Relaxed surfaces of Sr2AgSb (Fm-3m)

Miller indices refer to the conventional cell with roughly a = 7.9 Å. A slab's termination, or an adsorbate's site, needn't be the most stable one. Unless it was free, the lattice is the bulk crystal's, which may come from another functional.

A (111) slab (6 Ag, 6 Sb and 12 Sr atoms), relaxed in r2SCAN+rVV10:
24
Lattice="5.5751 0 0 0 9.6564 0 0 0 29.0562" pbc="T T F"
Ag 0 9.639 7.876
Sr 2.788 8.194 8.773
Sr 0 3.072 8.866
Sb 0 6.351 9.832
Sb 2.788 1.687 10.021
Sr 0 9.617 11.12
Sr 2.788 4.869 11.162
Ag 0 3.205 12.217
Ag 2.788 8.067 12.219
Sr 2.788 1.634 13.401
Sr 0 6.416 13.377
Sb 0 0 14.528
Sb 2.788 4.828 14.528
Sr 0 3.241 15.679
Sr 2.788 8.023 15.655
Ag 2.788 1.589 16.837
Ag 0 6.452 16.839
Sr 0 0.039 17.936
Sr 2.788 4.787 17.894
Sb 2.788 7.969 19.035
Sb 0 3.305 19.224
Sr 0 6.585 20.19
Sr 2.788 1.462 20.283
Ag 0 0.017 21.181

A (111) slab (3 Ag, 3 Sb and 6 Sr atoms), relaxed in r2SCAN+rVV10 with the first 4 atoms held:
12
Lattice="5.5751 0 0 -2.7876 4.8282 0 0 0 27.9182" pbc="T T F"
Ag 0 3.219 12.252
Sr 2.788 1.609 13.39
Sb 0 0 14.528
Sr 0 3.219 15.666
Ag 0 0 7.898
Sr 0 3.219 8.612
Sb 2.788 1.609 10.044
Sr 0 0 11.069
Ag 2.788 1.609 16.775
Sr 0 0 17.855
Sb 0 3.219 19.309
Sr 2.788 1.609 20.087

A (110) slab (6 Ag, 6 Sb and 12 Sr atoms), relaxed in r2SCAN+rVV10:
24
Lattice="5.5751 0 0 0 7.8844 0 0 0 29.3378" pbc="T T F"
Sr 2.788 2.016 7.703
Sb 0 3.942 7.742
Sr 2.788 5.868 7.703
Ag 0 0 7.821
Ag 2.788 3.942 10.439
Sb 2.788 0 10.451
Sr 0 1.98 10.497
Sr 0 5.905 10.497
Ag 0 0 13.298
Sr 2.788 1.971 13.256
Sb 0 3.942 13.304
Sr 2.788 5.914 13.256
Sb 2.788 0 16.034
Ag 2.788 3.942 16.039
Sr 0 1.971 16.082
Sr 0 5.913 16.082
Sr 2.788 1.963 18.84
Sr 2.788 5.922 18.84
Ag 0 0 18.899
Sb 0 3.942 18.887
Ag 2.788 3.942 21.517
Sb 2.788 0 21.596
Sr 0 1.926 21.635
Sr 0 5.958 21.635

A (331) slab (14 Ag, 14 Sb and 28 Sr atoms), relaxed in r2SCAN+rVV10:
56
Lattice="11.1503 0 0 2.7876 12.1507 0 0 0 28.0617" pbc="T T F"
Ag 2.788 12.097 7.818
Sr 5.471 10.373 8.217
Sr 11.25 10.378 8.217
Sb 8.363 8.581 8.546
Sb 2.785 8.362 8.639
Sr 5.626 6.557 9.031
Sr 11.092 6.555 9.009
Ag 8.353 4.485 9.618
Ag 2.8 4.585 9.58
Sr 11.178 2.443 9.823
Sr 5.547 2.539 9.953
Sb 2.859 0.618 10.506
Sb 8.287 0.657 10.473
Sr 2.775 10.912 10.919
Sr 8.372 10.848 11.004
Ag 5.55 9.01 11.276
Ag 11.174 8.997 11.282
Sr 8.364 7.073 11.719
Sr 2.788 7.045 11.755
Sb 11.127 5.076 12.088
Sb 5.602 5.092 12.155
Sr 2.775 3.208 12.679
Sr 8.374 3.171 12.702
Ag 5.57 1.31 13.131
Ag 11.163 1.3 13.133
Sr 5.584 11.519 13.665
Sr 11.145 11.535 13.661
Sb 2.782 9.62 13.994
Sb 8.369 9.566 14.067
Sr 5.566 7.666 14.397
Sr 11.155 7.651 14.401
Ag 2.792 5.725 14.931
Ag 8.35 5.734 14.929
Sr 5.588 3.827 15.382
Sr 11.139 3.864 15.36
Sb 2.761 1.943 15.906
Sb 8.386 1.959 15.974
Sr 2.786 12.112 16.343
Sr 8.362 12.141 16.307
Ag 5.6 10.176 16.786
Ag 11.126 10.189 16.78
Sr 2.778 8.337 17.058
Sr 8.375 8.273 17.142
Sb 5.503 6.417 17.555
Sb 11.226 6.378 17.588
Sr 2.816 4.495 18.109
Sr 8.335 4.591 18.238
Ag 11.16 2.55 18.444
Ag 5.563 2.45 18.482
Sr 2.736 0.478 19.03
Sr 8.421 0.48 19.053
Sb 8.365 10.824 19.422
Sb 2.788 10.604 19.516
Sr 5.679 8.812 19.844
Sr 11.05 8.808 19.845
Ag 8.362 7.088 20.244

A (321) slab (10 Ag, 10 Sb and 20 Sr atoms), relaxed in r2SCAN+rVV10:
40
Lattice="9.6564 0 0 3.2188 12.0437 0 0 0 24.8824" pbc="T T F"
Sr 9.579 6.718 7.668
Ag 7.839 9.791 7.732
Sr 3.093 0.922 7.759
Sb 1.295 3.686 7.906
Sr 7.879 3.125 8.735
Sr 4.82 9.117 8.734
Sb 6.53 6.234 8.789
Ag 9.691 0.145 8.871
Sr 3.423 5.41 9.653
Sb 11.385 8.46 9.806
Sr 9.738 11.43 9.773
Ag 4.964 2.321 9.947
Ag 9.805 5.17 10.608
Sb 6.408 11.243 10.739
Sr 1.495 2.175 10.975
Sr 8.112 8.2 10.982
Ag 4.809 7.721 11.82
Sb 7.888 1.715 11.937
Sr 6.57 4.837 11.907
Sr 3.205 10.806 11.952
Sb 3.377 4.307 12.946
Sr 11.28 7.26 12.93
Sr 4.696 1.185 12.976
Ag 9.676 10.344 13.062
Sr 9.771 3.846 13.907
Sr 6.372 9.865 13.9
Sb 8.077 6.823 14.143
Ag 1.461 0.852 14.274
Ag 6.302 3.701 14.935
Sr 4.746 6.635 15.11
Sb 3.099 9.605 15.076
Sr 7.843 0.612 15.229
Ag 1.575 5.877 16.011
Sr 3.386 2.897 16.148
Sr 9.665 8.949 16.148
Sb 7.954 11.832 16.093
Sb 9.971 2.336 16.977
Sr 8.173 5.1 17.123
Ag 6.645 8.274 17.151
Sr 4.906 11.347 17.214
